Relaxed point defects in Ca3Ga2Si2 (Immm)

Each is one defect in a periodic cell, named by the atoms that it adds and removes. Nearby atoms may have rearranged, and its site needn't be the most stable one. Unless it was free, the lattice is the bulk crystal's, which may come from another functional.

One Ca vacancy (Ca20Ga14Si14), relaxed in r2SCAN:
48
Lattice="4.0368 8.9911 0 6.0552 2.2478 9.0754 10.0921 2.2478 -9.0754" pbc="T T T"
Ca 10.094 2.255 -9.064
Ga 12.131 8.992 -7.861
Si 10.06 4.558 -6.549
Si 14.116 8.941 -6.505
Ca 12.122 6.741 -5.753
Ca 8.118 2.264 -5.749
Ca 10.159 4.427 -3.415
Ca 14.08 4.424 -3.411
Ca 10.103 8.993 -3.362
Ca 14.198 9.054 -3.402
Ca 6.057 4.508 -3.339
Si 4.032 2.25 -2.564
Si 8.094 2.25 -2.581
Si 8.07 6.743 -2.568
Si 12.118 6.736 -2.629
Si 16.147 11.237 -2.49
Ga 14.12 6.74 -1.257
Ga 6.069 2.256 -1.221
Ga 10.113 6.714 -1.245
Ga 14.125 11.243 -1.169
Ga 18.169 11.231 -1.176
Ga 6.062 6.713 -1.146
Ca 4.041 4.497 0
Ca 8.086 4.504 -0.012
Ca 12.124 4.484 -0.003
Ca 8.081 8.988 0.014
Ca 12.105 8.985 -0.019
Ca 16.142 8.99 -0.004
Ga 6.069 2.246 1.186
Ga 10.1 6.719 1.171
Ga 14.124 6.771 1.159
Ga 14.111 11.236 1.23
Ga 2.022 2.112 1.277
Ga 6.058 6.885 1.296
Si 4.072 2.292 2.534
Si 8.112 6.682 2.541
Si 12.114 6.741 2.548
Si 12.099 11.225 2.589
Si 16.151 11.249 2.566
Ca 6.052 4.488 3.341
Ca 10.055 8.978 3.335
Ca 14.13 8.98 3.347
Ca 10.088 4.503 3.352
Ca 8.024 6.792 5.695
Ca 12.106 11.234 5.749
Si 6.065 4.488 6.494
Si 10.094 8.995 6.526
Ga 8.074 4.539 7.912

One Ga vacancy (Ca21Ga13Si14), relaxed in r2SCAN:
48
Lattice="4.0368 8.9911 0 6.0552 2.2478 9.0754 10.0921 2.2478 -9.0754" pbc="T T T"
Ga 12.134 9.002 -7.865
Si 10.082 4.487 -6.469
Si 14.148 8.991 -6.488
Ca 8.047 2.245 -5.706
Ca 12.106 6.751 -5.702
Ca 6.066 4.474 -3.352
Ca 10.107 9.011 -3.354
Ca 14.136 4.472 -3.345
Ca 10.098 4.331 -3.238
Ca 14.129 9.149 -3.236
Si 7.996 2.246 -2.585
Si 8.095 6.737 -2.583
Si 12.121 6.741 -2.568
Si 16.237 11.236 -2.587
Si 3.989 2.247 -2.543
Ga 6.021 2.242 -1.227
Ga 6.103 6.726 -1.196
Ga 10.106 6.747 -1.229
Ga 14.121 6.732 -1.203
Ga 18.21 11.234 -1.218
Ca 8.087 4.404 -0.031
Ca 12.117 4.409 -0.033
Ca 4.039 4.494 0.012
Ca 4.051 8.993 0.012
Ca 8.062 8.99 -0.006
Ca 12.105 9.065 -0.027
Ca 16.139 9.086 -0.028
Ga 14.122 11.248 1.135
Ga 1.995 2.229 1.215
Ga 6.045 2.247 1.199
Ga 10.096 6.703 1.171
Ga 6.07 6.762 1.212
Ga 14.134 6.779 1.201
Si 4.027 2.27 2.554
Si 8.099 6.726 2.564
Si 12.101 6.755 2.553
Si 12.093 11.239 2.58
Si 16.159 11.222 2.559
Ca 10.106 4.479 3.32
Ca 10.084 8.99 3.348
Ca 14.134 9.003 3.325
Ca 6.051 4.497 3.362
Ca 6.09 8.99 3.376
Ca 8.074 6.759 5.731
Ca 12.103 11.238 5.738
Si 6.031 4.508 6.511
Si 10.144 8.98 6.538
Ga 8.03 4.51 7.884

One Si vacancy (Ca21Ga14Si13), relaxed in r2SCAN:
48
Lattice="4.0368 8.9911 0 6.0552 2.2478 9.0754 10.0921 2.2478 -9.0754" pbc="T T T"
Ga 12.123 8.991 -7.886
Si 10.096 4.479 -6.471
Si 14.147 8.997 -6.462
Ca 8.057 2.239 -5.729
Ca 12.103 6.733 -5.73
Ca 6.059 4.49 -3.353
Ca 10.088 8.988 -3.356
Ca 10.02 4.503 -3.331
Ca 14.213 4.515 -3.335
Ca 14.053 8.967 -3.34
Si 4.023 2.242 -2.575
Si 8.047 2.24 -2.573
Si 8.083 6.746 -2.574
Si 12.112 6.688 -2.589
Ga 14.235 11.227 -1.299
Ga 18.081 11.234 -1.275
Ga 6.038 2.233 -1.213
Ga 6.065 6.748 -1.219
Ga 14.135 6.743 -1.203
Ga 10.1 6.762 -1.204
Ca 4.018 4.505 -0.019
Ca 8.092 4.477 -0.021
Ca 12.118 4.477 0.007
Ca 8.074 8.99 -0.006
Ca 12.132 9.006 -0.016
Ca 16.15 9.013 0.007
Ca 20.166 13.47 -0.016
Ga 2.012 2.256 1.203
Ga 6.049 2.258 1.207
Ga 6.054 6.728 1.196
Ga 10.098 6.749 1.207
Ga 14.135 6.736 1.214
Ga 14.133 11.242 1.163
Si 4.032 2.237 2.59
Si 12.113 6.748 2.581
Si 8.072 6.764 2.581
Si 16.145 11.234 2.559
Si 12.109 11.253 2.575
Ca 10.098 4.488 3.333
Ca 6.051 8.988 3.253
Ca 10.114 8.996 3.347
Ca 14.123 9.003 3.334
Ca 6.062 4.512 3.351
Ca 8.14 6.735 5.737
Ca 12.118 11.24 5.718
Si 6.059 4.548 6.486
Si 10.116 8.988 6.495
Ga 8.063 4.483 7.869
